Relaxed structures from a DFT study of an adlayer of (CH3)3CN on Mo/N-terminated β-Mo2N(001)

They can include metastable forms and reference structures, such as a clean host or a free molecule. Learned potentials proposed many of the starting structures, and made any amorphous part.

A slab (C28H63Mo108N61), relaxed in rev-vdW-DF2 with the first 108 atoms held:
260
Lattice="12.7318 0 0 0 12.7318 0 0 0 30" pbc="T T F"
Mo 2.132 0 6
Mo 6.376 0 6
Mo 10.62 0 6
Mo 2.132 4.244 6
Mo 6.376 4.244 6
Mo 10.62 4.244 6
Mo 2.132 8.488 6
Mo 6.376 8.488 6
Mo 10.62 8.488 6
N 0.01 0 6.094
N 4.254 0 6.094
N 8.498 0 6.094
N 0.01 4.244 6.094
N 4.254 4.244 6.094
N 8.498 4.244 6.094
N 0.01 8.488 6.094
N 4.254 8.488 6.094
N 8.498 8.488 6.094
Mo 0.01 2.122 6.189
Mo 4.254 2.122 6.189
Mo 8.498 2.122 6.189
Mo 0.01 6.366 6.189
Mo 4.254 6.366 6.189
Mo 8.498 6.366 6.189
Mo 0.01 10.61 6.189
Mo 4.254 10.61 6.189
Mo 8.498 10.61 6.189
Mo 2.132 2.122 7.997
Mo 6.376 2.122 7.997
Mo 10.62 2.122 7.997
Mo 2.132 6.366 7.997
Mo 6.376 6.366 7.997
Mo 10.62 6.366 7.997
Mo 2.132 10.61 7.997
Mo 6.376 10.61 7.997
Mo 10.62 10.61 7.997
N 2.132 0 8.091
N 6.376 0 8.091
N 10.62 0 8.091
N 2.132 4.244 8.091
N 6.376 4.244 8.091
N 10.62 4.244 8.091
N 2.132 8.488 8.091
N 6.376 8.488 8.091
N 10.62 8.488 8.091
Mo 0.01 0 8.185
Mo 4.254 0 8.185
Mo 8.498 0 8.185
Mo 0.01 4.244 8.185
Mo 4.254 4.244 8.185
Mo 8.498 4.244 8.185
Mo 0.01 8.488 8.185
Mo 4.254 8.488 8.185
Mo 8.498 8.488 8.185
Mo 0.01 2.122 9.993
Mo 4.254 2.122 9.993
Mo 8.498 2.122 9.993
Mo 0.01 6.366 9.993
Mo 4.254 6.366 9.993
Mo 8.498 6.366 9.993
Mo 0.01 10.61 9.993
Mo 4.254 10.61 9.993
Mo 8.498 10.61 9.993
N 2.132 2.122 10.088
N 6.376 2.122 10.088
N 10.62 2.122 10.088
N 2.132 6.366 10.088
N 6.376 6.366 10.088
N 10.62 6.366 10.088
N 2.132 10.61 10.088
N 6.376 10.61 10.088
N 10.62 10.61 10.088
Mo 2.132 0 10.182
Mo 6.376 0 10.182
Mo 10.62 0 10.182
Mo 2.132 4.244 10.182
Mo 6.376 4.244 10.182
Mo 10.62 4.244 10.182
Mo 2.132 8.488 10.182
Mo 6.376 8.488 10.182
Mo 10.62 8.488 10.182
Mo 0.01 0 11.99
Mo 4.254 0 11.99
Mo 8.498 0 11.99
Mo 0.01 4.244 11.99
Mo 4.254 4.244 11.99
Mo 8.498 4.244 11.99
Mo 0.01 8.488 11.99
Mo 4.254 8.488 11.99
Mo 8.498 8.488 11.99
N 0.01 2.122 12.084
N 4.254 2.122 12.084
N 8.498 2.122 12.084
N 0.01 6.366 12.084
N 4.254 6.366 12.084
N 8.498 6.366 12.084
N 0.01 10.61 12.084
N 4.254 10.61 12.084
N 8.498 10.61 12.084
Mo 2.132 2.122 12.178
Mo 6.376 2.122 12.178
Mo 10.62 2.122 12.178
Mo 2.132 6.366 12.178
Mo 6.376 6.366 12.178
Mo 10.62 6.366 12.178
Mo 2.132 10.61 12.178
Mo 6.376 10.61 12.178
Mo 10.62 10.61 12.178
N 8.492 0.01 14.047
N 4.244 4.216 14.049
Mo 6.37 4.25 14.021
Mo 10.629 4.254 14.015
Mo 2.114 8.466 13.977
Mo 10.607 8.474 14.029
N 12.717 12.727 14.049
Mo 6.368 0.002 14.086
N 8.498 4.24 14.133
N 0.017 4.265 14.063
N 0.005 8.488 14.107
N 4.253 8.481 14.077
N 8.48 8.467 14.072
Mo 2.115 12.725 14.078
Mo 4.29 2.036 14.191
Mo 0.029 2.125 14.165
Mo 8.386 2.152 14.204
Mo 2.13 4.262 14.178
Mo 8.558 6.34 14.236
Mo 4.248 6.387 14.188
Mo 12.7 6.379 14.243
Mo 6.371 8.44 14.233
Mo 8.542 10.61 14.173
Mo 12.683 10.587 14.207
Mo 4.172 10.681 14.181
N 4.239 12.715 14.154
Mo 10.611 12.726 14.161
Mo 2.083 2.061 15.942
Mo 6.421 2.11 15.913
Mo 10.607 6.367 15.935
Mo 2.266 10.633 15.911
Mo 10.574 10.588 15.921
Mo 0.014 0.198 16.039
Mo 10.758 2.151 15.95
Mo 4.218 4.387 16.029
Mo 2.35 6.388 15.987
Mo 6.149 6.366 16.036
N 2.14 8.472 16.049
Mo 6.505 10.642 16.018
Mo 8.518 12.537 16.044
Mo 0.089 4.005 16.07
N 6.368 4.21 16.113
N 10.64 4.279 16.108
N 10.592 8.479 16.12
Mo 4.301 8.675 16.092
Mo 8.441 8.703 16.078
N 6.319 0.039 16.192
N 2.208 12.729 16.199
N 2.145 4.207 16.309
Mo 0.013 8.431 16.344
N 10.627 12.708 16.268
Mo 8.486 4.233 16.401
N 6.367 8.467 16.386
Mo 4.355 12.425 16.835
N 12.507 2.105 17.215
N 8.27 10.657 17.241
N 4.305 6.14 17.291
N 3.666 10.412 17.397
N 12.669 8.307 18.112
H 4.494 3.578 18.202
N 8.566 4.308 18.173
H 10.672 10.264 18.361
N 4.528 0.27 18.501
H 10.346 1.017 18.471
H 3.444 7.965 18.454
H 1.824 8.683 18.499
H 10.37 12.004 18.488
H 8.293 0.274 18.634
H 6.018 4.431 18.579
H 2.386 4.565 18.598
H 12.447 12.476 18.556
C 12.304 1.918 18.687
H 10.286 2.767 18.66
C 4.235 5.694 18.731
H 10.628 6.912 18.739
C 8.561 10.835 18.69
H 1.264 0.588 18.789
C 4.955 4.364 18.843
H 2.154 6.302 18.818
H 8.644 6.824 18.8
H 10.205 8.61 18.793
C 3.433 10.091 18.826
H 6.121 2.242 18.943
C 2.818 8.715 18.947
H 1.468 10.923 18.899
C 10.066 11.033 18.88
C 10.805 1.861 18.994
H 7.999 8.735 18.959
H 5.384 9.275 18.992
H 6.82 12.079 18.98
C 0.209 0.589 19.077
H 3.141 2.282 19.117
H 12.628 4.026 19.05
H 10.86 5.035 19.142
C 2.777 5.448 19.112
H 7.085 6.122 19.156
C 7.898 12.118 19.169
H 1.328 3.015 19.29
H 5.576 7.351 19.289
C 10.732 7.828 19.334
H 2.733 12.089 19.319
C 0.246 3.058 19.438
H 5.311 10.986 19.397
C 2.421 11.054 19.431
C 8.717 4.79 19.535
C 8.111 6.193 19.515
C 12.216 8.126 19.477
C 8.047 9.663 19.545
C 4.788 10.038 19.506
H 0.086 6.027 19.56
C 4.638 0.87 19.833
C 4.892 6.642 19.768
H 12.329 10.298 19.836
C 5.918 1.71 19.883
H 4.853 3.998 19.872
H 7.042 9.862 19.921
H 10.339 10.995 19.945
C 3.389 1.747 20.042
C 10.189 4.816 19.979
H 2.737 8.453 20.012
H 6.784 1.09 20.111
H 10.622 1.722 20.075
H 0.13 0.385 20.16
H 2.668 5.296 20.199
C 0.131 6.926 20.185
H 8.089 12.271 20.245
H 2.53 1.13 20.329
H 4.157 7.212 20.339
H 10.257 7.683 20.313
H 10.483 3.858 20.415
H 1.173 7.129 20.445
C 12.463 9.357 20.375
H 8.698 9.486 20.414
H 8.255 2.883 20.485
H 0.04 3.02 20.521
H 6.904 4.056 20.512
H 5.472 6.056 20.496
H 8.113 6.662 20.513
H 2.253 10.84 20.498
C 7.987 3.943 20.585
H 4.716 9.77 20.573
H 5.823 2.434 20.698
H 3.557 2.477 20.848
H 10.322 5.581 20.754
H 0.749 9.338 20.78
H 12.317 6.73 21.122
H 5.653 12.085 21.087
C 4.733 12.679 21.075
H 11.762 9.333 21.225
H 3.872 12.015 21.189
H 8.295 4.283 21.587
H 4.76 0.614 21.951

A slab (C32H72Mo108N62), relaxed in rev-vdW-DF2 with the first 108 atoms held:
274
Lattice="12.7318 0 0 0 12.7318 0 0 0 30" pbc="T T F"
Mo 2.132 0 6
Mo 6.376 0 6
Mo 10.62 0 6
Mo 2.132 4.244 6
Mo 6.376 4.244 6
Mo 10.62 4.244 6
Mo 2.132 8.488 6
Mo 6.376 8.488 6
Mo 10.62 8.488 6
N 0.01 0 6.094
N 4.254 0 6.094
N 8.498 0 6.094
N 0.01 4.244 6.094
N 4.254 4.244 6.094
N 8.498 4.244 6.094
N 0.01 8.488 6.094
N 4.254 8.488 6.094
N 8.498 8.488 6.094
Mo 0.01 2.122 6.189
Mo 4.254 2.122 6.189
Mo 8.498 2.122 6.189
Mo 0.01 6.366 6.189
Mo 4.254 6.366 6.189
Mo 8.498 6.366 6.189
Mo 0.01 10.61 6.189
Mo 4.254 10.61 6.189
Mo 8.498 10.61 6.189
Mo 2.132 2.122 7.997
Mo 6.376 2.122 7.997
Mo 10.62 2.122 7.997
Mo 2.132 6.366 7.997
Mo 6.376 6.366 7.997
Mo 10.62 6.366 7.997
Mo 2.132 10.61 7.997
Mo 6.376 10.61 7.997
Mo 10.62 10.61 7.997
N 2.132 0 8.091
N 6.376 0 8.091
N 10.62 0 8.091
N 2.132 4.244 8.091
N 6.376 4.244 8.091
N 10.62 4.244 8.091
N 2.132 8.488 8.091
N 6.376 8.488 8.091
N 10.62 8.488 8.091
Mo 0.01 0 8.185
Mo 4.254 0 8.185
Mo 8.498 0 8.185
Mo 0.01 4.244 8.185
Mo 4.254 4.244 8.185
Mo 8.498 4.244 8.185
Mo 0.01 8.488 8.185
Mo 4.254 8.488 8.185
Mo 8.498 8.488 8.185
Mo 0.01 2.122 9.993
Mo 4.254 2.122 9.993
Mo 8.498 2.122 9.993
Mo 0.01 6.366 9.993
Mo 4.254 6.366 9.993
Mo 8.498 6.366 9.993
Mo 0.01 10.61 9.993
Mo 4.254 10.61 9.993
Mo 8.498 10.61 9.993
N 2.132 2.122 10.088
N 6.376 2.122 10.088
N 10.62 2.122 10.088
N 2.132 6.366 10.088
N 6.376 6.366 10.088
N 10.62 6.366 10.088
N 2.132 10.61 10.088
N 6.376 10.61 10.088
N 10.62 10.61 10.088
Mo 2.132 0 10.182
Mo 6.376 0 10.182
Mo 10.62 0 10.182
Mo 2.132 4.244 10.182
Mo 6.376 4.244 10.182
Mo 10.62 4.244 10.182
Mo 2.132 8.488 10.182
Mo 6.376 8.488 10.182
Mo 10.62 8.488 10.182
Mo 0.01 0 11.99
Mo 4.254 0 11.99
Mo 8.498 0 11.99
Mo 0.01 4.244 11.99
Mo 4.254 4.244 11.99
Mo 8.498 4.244 11.99
Mo 0.01 8.488 11.99
Mo 4.254 8.488 11.99
Mo 8.498 8.488 11.99
N 0.01 2.122 12.084
N 4.254 2.122 12.084
N 8.498 2.122 12.084
N 0.01 6.366 12.084
N 4.254 6.366 12.084
N 8.498 6.366 12.084
N 0.01 10.61 12.084
N 4.254 10.61 12.084
N 8.498 10.61 12.084
Mo 2.132 2.122 12.178
Mo 6.376 2.122 12.178
Mo 10.62 2.122 12.178
Mo 2.132 6.366 12.178
Mo 6.376 6.366 12.178
Mo 10.62 6.366 12.178
Mo 2.132 10.61 12.178
Mo 6.376 10.61 12.178
Mo 10.62 10.61 12.178
N 0.001 0 14.023
Mo 6.385 0.035 14.008
N 8.502 4.229 14.022
Mo 10.64 4.226 13.998
Mo 2.137 4.253 13.995
N 4.271 4.295 14.035
Mo 2.13 8.471 14.044
N 4.277 8.482 14.001
Mo 10.626 8.488 14.022
N 8.516 12.729 13.977
Mo 2.125 0 14.096
N 4.269 0.009 14.149
N 0.002 4.233 14.101
Mo 6.386 4.246 14.113
N 0.008 8.488 14.135
N 8.489 8.467 14.056
Mo 10.62 12.705 14.097
Mo 0.079 2.13 14.232
Mo 4.26 2.093 14.204
Mo 8.514 2.134 14.186
Mo 4.149 6.373 14.211
Mo 8.604 6.379 14.2
Mo 6.397 8.407 14.152
Mo 0.054 10.598 14.234
Mo 4.24 10.647 14.244
Mo 8.53 10.629 14.222
Mo 0.054 6.368 14.254
Mo 2.19 2.12 15.926
Mo 6.274 2.086 15.939
Mo 2.126 6.346 15.909
Mo 2.154 10.617 15.91
Mo 6.353 10.675 15.888
Mo 8.562 0.079 15.985
Mo 12.702 0.051 16.007
Mo 4.343 4.042 16.037
Mo 10.35 6.333 16.007
Mo 4.291 8.536 15.992
N 6.397 -0.001 16.094
N 2.193 4.224 16.064
N 10.639 4.218 16.1
Mo 8.396 4.324 16.057
N 10.626 8.411 16.096
N 2.161 8.483 16.129
Mo 10.475 10.546 16.062
N 2.115 0.017 16.2
N 6.38 4.28 16.242
Mo 8.475 8.695 16.15
N 10.645 12.688 16.235
Mo 0.028 4.292 16.318
N 6.357 8.518 16.264
Mo 0.023 8.533 16.392
Mo 10.559 2.159 16.509
Mo 4.216 0.17 16.559
Mo 6.75 6.538 16.86
N 4.773 2.184 17.374
N 8.633 5.788 17.489
N 9.12 10.009 17.572
H 8.032 0.141 17.839
H 3.221 10.106 17.771
H 6.429 11.345 17.77
H 2.889 5.712 17.873
H 1.666 11.103 17.923
N 0.315 4.619 18.04
H 1.412 6.858 18.045
H 3.81 7.662 18.102
N 12.712 8.65 18.172
N 4.023 12.326 18.235
N 10.484 2.107 18.285
H 11.005 6.431 18.337
H 6.64 9.577 18.282
H 6.173 4.267 18.404
H 10.843 4.646 18.375
H 9.77 12.487 18.358
H 7.351 2.056 18.452
C 2.081 6.115 18.529
N 6.066 6.764 18.497
H 4.822 9.109 18.462
C 2.496 10.582 18.46
C 6.899 10.619 18.482
C 8.711 12.276 18.509
H 2.528 3.375 18.552
C 8.406 10.794 18.596
H 4.435 4.395 18.655
C 5.204 2.385 18.801
H 11.212 10.702 18.824
H 11.784 0.023 18.862
H 0.14 1.422 18.908
C 9.053 5.647 18.914
C 10.552 5.569 18.867
C 4.306 8.243 18.902
H 6.391 0.624 18.972
H 8.846 3.477 19.032
C 5.347 3.873 18.986
H 2.015 9.8 19.038
H 0.184 11.12 18.994
C 6.533 1.703 19.1
C 1.218 4.993 19.103
H 1.696 0.418 19.195
H 8.554 7.733 19.228
H 2.595 6.662 19.317
H 10.387 8.486 19.277
C 3.249 11.652 19.26
H 8.397 0.034 19.432
H 6.403 10.947 19.403
C 12.092 0.882 19.464
H 3.234 1.803 19.497
C 2.038 3.764 19.455
C 12.425 9.084 19.535
C 12.101 10.568 19.455
H 12.1 3.611 19.598
C 8.535 4.373 19.583
C 5.327 7.353 19.616
H 3.536 8.615 19.583
C 10.93 1.833 19.661
H 7.452 4.405 19.672
C 8.578 6.791 19.785
C 4.251 1.847 19.865
H 1.394 2.978 19.869
H 10.969 5.561 19.876
C 2.179 12.515 19.941
H 5.513 4.105 20.043
C 11.163 8.405 20.043
H 3.999 5.627 20.089
H 7.573 6.555 20.119
H 6.807 8.921 20.132
H 4.848 10.373 20.053
C 8.781 10.415 20.056
H 4.56 0.848 20.169
H 6.815 1.89 20.151
H 2.799 4.002 20.209
H 0.08 6.47 20.234
H 1.586 8.15 20.244
H 8.699 9.346 20.25
C 11.518 3.065 20.335
H 11.326 7.359 20.287
H 9.798 10.728 20.298
H 12.485 0.537 20.43
C 0.651 5.564 20.421
C 4.092 11.066 20.402
H 1.427 11.847 20.377
H 11.913 10.981 20.459
H 8.928 1.709 20.579
H 8.933 4.32 20.61
C 4.639 6.355 20.575
C 6.115 8.242 20.615
C 0.818 8.845 20.595
H 9.844 0.17 20.652
C 9.922 1.26 20.688
H 9.212 6.894 20.678
H 8.099 10.944 20.743
H 2.566 0.402 20.757
H 4.276 2.484 20.765
H 10.754 3.716 20.767
H 1.306 9.783 20.891
H 0.043 4.857 20.989
H 10.828 8.906 20.963
H 4.59 11.867 20.966
H 1.51 5.835 21.055
H 3.432 10.529 21.103
H 12.173 2.725 21.154
H 5.399 5.816 21.159
H 5.38 8.827 21.185
H 4.031 6.937 21.288
H 6.67 7.644 21.346
H 0.382 8.412 21.507
H 10.29 1.519 21.693

A slab (C32H72Mo108N62), relaxed in rev-vdW-DF2 with the first 108 atoms held:
274
Lattice="12.7318 0 0 0 12.7318 0 0 0 30" pbc="T T F"
Mo 2.132 0 6
Mo 6.376 0 6
Mo 10.62 0 6
Mo 2.132 4.244 6
Mo 6.376 4.244 6
Mo 10.62 4.244 6
Mo 2.132 8.488 6
Mo 6.376 8.488 6
Mo 10.62 8.488 6
N 0.01 0 6.094
N 4.254 0 6.094
N 8.498 0 6.094
N 0.01 4.244 6.094
N 4.254 4.244 6.094
N 8.498 4.244 6.094
N 0.01 8.488 6.094
N 4.254 8.488 6.094
N 8.498 8.488 6.094
Mo 0.01 2.122 6.189
Mo 4.254 2.122 6.189
Mo 8.498 2.122 6.189
Mo 0.01 6.366 6.189
Mo 4.254 6.366 6.189
Mo 8.498 6.366 6.189
Mo 0.01 10.61 6.189
Mo 4.254 10.61 6.189
Mo 8.498 10.61 6.189
Mo 2.132 2.122 7.997
Mo 6.376 2.122 7.997
Mo 10.62 2.122 7.997
Mo 2.132 6.366 7.997
Mo 6.376 6.366 7.997
Mo 10.62 6.366 7.997
Mo 2.132 10.61 7.997
Mo 6.376 10.61 7.997
Mo 10.62 10.61 7.997
N 2.132 0 8.091
N 6.376 0 8.091
N 10.62 0 8.091
N 2.132 4.244 8.091
N 6.376 4.244 8.091
N 10.62 4.244 8.091
N 2.132 8.488 8.091
N 6.376 8.488 8.091
N 10.62 8.488 8.091
Mo 0.01 0 8.185
Mo 4.254 0 8.185
Mo 8.498 0 8.185
Mo 0.01 4.244 8.185
Mo 4.254 4.244 8.185
Mo 8.498 4.244 8.185
Mo 0.01 8.488 8.185
Mo 4.254 8.488 8.185
Mo 8.498 8.488 8.185
Mo 0.01 2.122 9.993
Mo 4.254 2.122 9.993
Mo 8.498 2.122 9.993
Mo 0.01 6.366 9.993
Mo 4.254 6.366 9.993
Mo 8.498 6.366 9.993
Mo 0.01 10.61 9.993
Mo 4.254 10.61 9.993
Mo 8.498 10.61 9.993
N 2.132 2.122 10.088
N 6.376 2.122 10.088
N 10.62 2.122 10.088
N 2.132 6.366 10.088
N 6.376 6.366 10.088
N 10.62 6.366 10.088
N 2.132 10.61 10.088
N 6.376 10.61 10.088
N 10.62 10.61 10.088
Mo 2.132 0 10.182
Mo 6.376 0 10.182
Mo 10.62 0 10.182
Mo 2.132 4.244 10.182
Mo 6.376 4.244 10.182
Mo 10.62 4.244 10.182
Mo 2.132 8.488 10.182
Mo 6.376 8.488 10.182
Mo 10.62 8.488 10.182
Mo 0.01 0 11.99
Mo 4.254 0 11.99
Mo 8.498 0 11.99
Mo 0.01 4.244 11.99
Mo 4.254 4.244 11.99
Mo 8.498 4.244 11.99
Mo 0.01 8.488 11.99
Mo 4.254 8.488 11.99
Mo 8.498 8.488 11.99
N 0.01 2.122 12.084
N 4.254 2.122 12.084
N 8.498 2.122 12.084
N 0.01 6.366 12.084
N 4.254 6.366 12.084
N 8.498 6.366 12.084
N 0.01 10.61 12.084
N 4.254 10.61 12.084
N 8.498 10.61 12.084
Mo 2.132 2.122 12.178
Mo 6.376 2.122 12.178
Mo 10.62 2.122 12.178
Mo 2.132 6.366 12.178
Mo 6.376 6.366 12.178
Mo 10.62 6.366 12.178
Mo 2.132 10.61 12.178
Mo 6.376 10.61 12.178
Mo 10.62 10.61 12.178
N 0.001 0 14.023
Mo 6.386 0.035 14.008
N 8.501 4.229 14.023
Mo 10.64 4.226 13.999
Mo 2.137 4.253 13.995
N 4.271 4.294 14.035
Mo 2.13 8.471 14.045
N 4.277 8.482 14.002
Mo 10.626 8.488 14.021
N 8.516 12.729 13.977
Mo 2.125 -0.001 14.095
N 4.269 0.009 14.149
N 0.002 4.232 14.101
Mo 6.386 4.246 14.113
N 0.008 8.488 14.134
N 8.489 8.467 14.056
Mo 10.62 12.705 14.097
Mo 0.079 2.129 14.232
Mo 4.26 2.092 14.204
Mo 8.514 2.134 14.186
Mo 4.149 6.373 14.21
Mo 8.604 6.378 14.2
Mo 6.397 8.407 14.151
Mo 0.054 10.598 14.234
Mo 4.24 10.647 14.244
Mo 8.531 10.628 14.223
Mo 0.054 6.368 14.254
Mo 2.19 2.12 15.927
Mo 6.272 2.085 15.94
Mo 2.126 6.345 15.909
Mo 2.154 10.617 15.91
Mo 6.352 10.674 15.888
Mo 12.702 0.05 16.007
Mo 8.561 0.078 15.985
Mo 4.343 4.042 16.037
Mo 10.35 6.332 16.008
Mo 4.29 8.536 15.992
N 2.193 4.223 16.065
N 10.638 4.217 16.1
Mo 8.396 4.324 16.057
N 10.626 8.411 16.096
N 2.16 8.483 16.13
Mo 10.474 10.545 16.062
N 6.397 12.73 16.095
N 2.114 0.016 16.2
N 6.379 4.279 16.242
Mo 8.474 8.694 16.15
N 10.644 12.687 16.235
Mo 0.028 4.291 16.318
N 6.356 8.517 16.264
Mo 0.023 8.532 16.392
Mo 10.558 2.158 16.509
Mo 4.216 0.168 16.559
Mo 6.75 6.537 16.862
N 4.772 2.183 17.374
N 8.634 5.788 17.488
N 9.12 10.007 17.572
H 8.02 0.13 17.837
H 3.223 10.104 17.771
H 6.423 11.334 17.773
H 2.885 5.711 17.873
H 1.668 11.099 17.923
N 0.315 4.618 18.04
H 1.411 6.858 18.051
H 3.811 7.66 18.104
N 12.713 8.649 18.172
N 4.023 12.323 18.235
N 10.482 2.106 18.285
H 11.005 6.43 18.338
H 6.641 9.568 18.288
H 6.169 4.266 18.405
H 10.842 4.645 18.376
H 9.763 12.487 18.351
H 7.35 2.053 18.451
C 2.08 6.113 18.532
N 6.066 6.763 18.499
H 4.822 9.107 18.465
C 2.497 10.579 18.46
C 6.898 10.611 18.485
C 8.705 12.273 18.506
H 2.525 3.372 18.554
C 8.405 10.791 18.597
H 4.431 4.391 18.659
C 5.203 2.383 18.801
H 11.212 10.7 18.823
H 11.779 0.021 18.859
H 0.138 1.419 18.907
C 9.053 5.647 18.914
C 10.551 5.568 18.867
C 4.307 8.241 18.905
H 6.389 0.621 18.97
H 8.843 3.477 19.032
C 5.344 3.87 18.987
H 2.017 9.797 19.038
H 0.184 11.119 18.99
C 6.531 1.701 19.099
C 1.217 4.991 19.105
H 1.696 0.416 19.193
H 8.555 7.733 19.228
H 2.596 6.657 19.32
H 10.388 8.486 19.275
C 3.248 11.65 19.26
H 8.394 0.033 19.429
H 6.404 10.941 19.406
C 12.089 0.88 19.462
H 3.234 1.8 19.496
C 2.035 3.761 19.456
C 12.426 9.083 19.534
C 12.102 10.567 19.453
H 12.098 3.609 19.598
C 8.532 4.374 19.582
C 5.327 7.351 19.619
H 3.536 8.612 19.586
C 10.928 1.831 19.66
H 7.449 4.407 19.668
C 8.578 6.791 19.785
C 4.25 1.844 19.864
H 1.39 2.975 19.869
H 10.968 5.56 19.877
C 2.178 12.513 19.94
H 5.512 4.101 20.045
C 11.163 8.405 20.041
H 3.999 5.624 20.089
H 7.573 6.555 20.12
H 6.808 8.919 20.141
H 4.845 10.368 20.055
C 8.782 10.414 20.057
H 4.56 0.845 20.168
H 6.814 1.886 20.151
H 2.795 3.998 20.211
H 0.079 6.468 20.236
H 1.586 8.149 20.244
C 11.515 3.062 20.334
H 11.326 7.359 20.286
H 8.701 9.345 20.253
H 9.799 10.728 20.297
H 12.482 0.533 20.428
C 0.648 5.561 20.423
C 4.091 11.064 20.402
H 1.426 11.845 20.375
H 11.915 10.981 20.458
H 9.837 0.169 20.648
H 8.926 1.711 20.58
H 8.928 4.32 20.61
C 4.639 6.352 20.576
C 6.114 8.238 20.621
C 0.818 8.844 20.595
C 9.919 1.258 20.686
H 9.212 6.894 20.678
H 8.101 10.944 20.744
H 2.565 0.4 20.755
H 4.275 2.481 20.764
H 10.75 3.713 20.765
H 1.305 9.782 20.89
H 0.039 4.855 20.99
H 10.828 8.906 20.961
H 4.592 11.866 20.964
H 1.508 5.831 21.057
H 3.431 10.532 21.106
H 12.169 2.723 21.154
H 5.399 5.812 21.159
H 5.378 8.822 21.19
H 4.031 6.933 21.289
H 6.667 7.638 21.351
H 0.381 8.412 21.507
H 10.29 1.513 21.691
